Relaxed crystal structures

SrCu2Te2 (P-3m1), relaxed in r2SCAN:
{"group": "P-3m1", "cell": {"a": 4.437, "c": 7.475}, "sites": [["Sr", "1a", 0, 0, 0], ["Cu", "2d", "1/3", "2/3", 0.6395], ["Te", "2d", "1/3", "2/3", 0.2759]]}

YCuTe2 (R-3m), relaxed in r2SCAN:
{"group": "R-3m", "cell": {"a": 4.274, "c": 20.277}, "sites": [["Cu", "3a", 0, 0, 0], ["Y", "3b", 0, 0, 0.5], ["Te", "6c", 0, 0, 0.2575]]}
